Relaxed structures: Sr2Ni9Ga

In Sr2Ni9Ga, one Ga atom in 4 was replaced by Al, Cd or Sn. All runs used one cell of 48 atoms, in which the atoms and the lattice relaxed.

Sr2Ni9Ga (Cmmm), spin-polarized, relaxed in PBEsol:
{"group": "Cmmm", "cell": {"a": 4.997, "b": 8.682, "c": 7.793}, "sites": [["Ga", "2c", 0, 0.5, 0.5], ["Ni", "2b", 0, 0.5, 0], ["Ni", "4e", 0.25, 0.25, 0], ["Ni", "4f", 0.25, 0.25, 0.5], ["Ni", "8n", 0, 0.3292, 0.2493], ["Sr", "4k", 0, 0, 0.2375]]}

Sr2Ni9Ga (Cmmm), spin-polarized, relaxed in r2SCAN (doubtful):
{"group": "Cmmm", "cell": {"a": 5.048, "b": 8.744, "c": 7.831}, "sites": [["Ga", "2c", 0, 0.5, 0.5], ["Ni", "2b", 0, 0.5, 0], ["Ni", "4e", 0.25, 0.25, 0], ["Ni", "4f", 0.25, 0.25, 0.5], ["Ni", "8n", 0, 0.33, 0.2483], ["Sr", "4k", 0, 0, 0.2394]]}

Al substituting for Ga in Sr2Ni9Ga (Cmmm), 1 in 4, spin-polarized, relaxed in PBEsol:
{"group": "Fmmm", "cell": {"a": 9.996, "b": 15.597, "c": 17.36}, "sites": [["Al", "4b", 0, 0, 0.5], ["Ga", "4a", 0, 0, 0], ["Ga", "8d", 0.25, 0, 0.25], ["Ni", "8f", 0.25, 0.25, 0.25], ["Ni", "8h", 0, 0.2496, 0.5], ["Ni", "16m", 0, 0.1252, 0.414], ["Ni", "16m", 0, 0.1253, 0.0851], ["Ni", "16n", 0.1249, 0, 0.3754], ["Ni", "16n", 0.1252, 0, 0.1249], ["Ni", "32p", 0.125, 0.2498, 0.1251], ["Ni", "32p", 0.2492, 0.1252, 0.3354], ["Sr", "16m", 0, 0.1313, 0.2496], ["Sr", "16o", 0.2496, 0.1319, 0]]}

Al substituting for Ga in Sr2Ni9Ga (Cmmm), 1 in 4, spin-polarized, relaxed in r2SCAN (doubtful):
{"group": "Fmmm", "cell": {"a": 10.101, "b": 15.668, "c": 17.482}, "sites": [["Al", "4b", 0, 0, 0.5], ["Ga", "4a", 0, 0, 0], ["Ga", "8d", 0.25, 0, 0.25], ["Ni", "8f", 0.25, 0.25, 0.25], ["Ni", "8h", 0, 0.2497, 0.5], ["Ni", "16m", 0, 0.1257, 0.4147], ["Ni", "16m", 0, 0.1258, 0.0848], ["Ni", "16n", 0.1249, 0, 0.3756], ["Ni", "16n", 0.1252, 0, 0.125], ["Ni", "32p", 0.125, 0.2498, 0.1251], ["Ni", "32p", 0.2493, 0.1258, 0.335], ["Sr", "16m", 0, 0.1303, 0.2497], ["Sr", "16o", 0.2495, 0.1309, 0]]}

Cd substituting for Ga in Sr2Ni9Ga (Cmmm), 1 in 4, spin-polarized, relaxed in PBEsol:
{"group": "Fmmm", "cell": {"a": 9.949, "b": 15.634, "c": 17.573}, "sites": [["Cd", "4b", 0, 0, 0.5], ["Ga", "4a", 0, 0, 0], ["Ga", "8d", 0.25, 0, 0.25], ["Ni", "8f", 0.25, 0.25, 0.25], ["Ni", "8h", 0, 0.2474, 0.5], ["Ni", "16m", 0, 0.1253, 0.0823], ["Ni", "16m", 0, 0.1276, 0.4045], ["Ni", "16n", 0.1231, 0, 0.3687], ["Ni", "16n", 0.126, 0, 0.1245], ["Ni", "32p", 0.1257, 0.2483, 0.1251], ["Ni", "32p", 0.2458, 0.1257, 0.336], ["Sr", "16m", 0, 0.1316, 0.2457], ["Sr", "16o", 0.247, 0.1319, 0.5]]}

Cd substituting for Ga in Sr2Ni9Ga (Cmmm), 1 in 4, spin-polarized, relaxed in r2SCAN (doubtful):
{"group": "Fmmm", "cell": {"a": 10.047, "b": 15.705, "c": 17.719}, "sites": [["Cd", "4b", 0, 0, 0.5], ["Ga", "4a", 0, 0, 0], ["Ga", "8d", 0.25, 0, 0.25], ["Ni", "8f", 0.25, 0.25, 0.25], ["Ni", "8h", 0, 0.2476, 0.5], ["Ni", "16m", 0, 0.1258, 0.0816], ["Ni", "16m", 0, 0.1282, 0.4042], ["Ni", "16n", 0.1229, 0, 0.3684], ["Ni", "16n", 0.1263, 0, 0.1244], ["Ni", "32p", 0.1258, 0.2483, 0.125], ["Ni", "32p", 0.2449, 0.1262, 0.3358], ["Sr", "16m", 0, 0.1307, 0.2451], ["Sr", "16o", 0.2469, 0.131, 0.5]]}

Sn substituting for Ga in Sr2Ni9Ga (Cmmm), 1 in 4, spin-polarized, relaxed in PBEsol:
{"group": "Fmmm", "cell": {"a": 9.993, "b": 15.647, "c": 17.493}, "sites": [["Ga", "4a", 0, 0, 0], ["Ga", "8d", 0.25, 0, 0.25], ["Ni", "8f", 0.25, 0.25, 0.25], ["Ni", "8h", 0, 0.2491, 0.5], ["Ni", "16m", 0, 0.1252, 0.0842], ["Ni", "16m", 0, 0.1276, 0.4086], ["Ni", "16n", 0.1252, 0, 0.1248], ["Ni", "16n", 0.1267, 0, 0.372], ["Ni", "32p", 0.1254, 0.2489, 0.1254], ["Ni", "32p", 0.2476, 0.1256, 0.3354], ["Sn", "4b", 0, 0, 0.5], ["Sr", "16m", 0, 0.1314, 0.2476], ["Sr", "16o", 0.2494, 0.1336, 0]]}

Sn substituting for Ga in Sr2Ni9Ga (Cmmm), 1 in 4, spin-polarized, relaxed in r2SCAN (doubtful):
{"group": "Fmmm", "cell": {"a": 10.095, "b": 15.729, "c": 17.608}, "sites": [["Ga", "4a", 0, 0, 0], ["Ga", "8d", 0.25, 0, 0.25], ["Ni", "8f", 0.25, 0.25, 0.25], ["Ni", "8h", 0, 0.2491, 0.5], ["Ni", "16m", 0, 0.1258, 0.0837], ["Ni", "16m", 0, 0.1283, 0.4089], ["Ni", "16n", 0.125, 0, 0.1247], ["Ni", "16n", 0.1273, 0, 0.372], ["Ni", "32p", 0.1255, 0.2489, 0.1255], ["Ni", "32p", 0.2472, 0.1261, 0.335], ["Sn", "4b", 0, 0, 0.5], ["Sr", "16m", 0, 0.1303, 0.2475], ["Sr", "16o", 0.2494, 0.1326, 0]]}
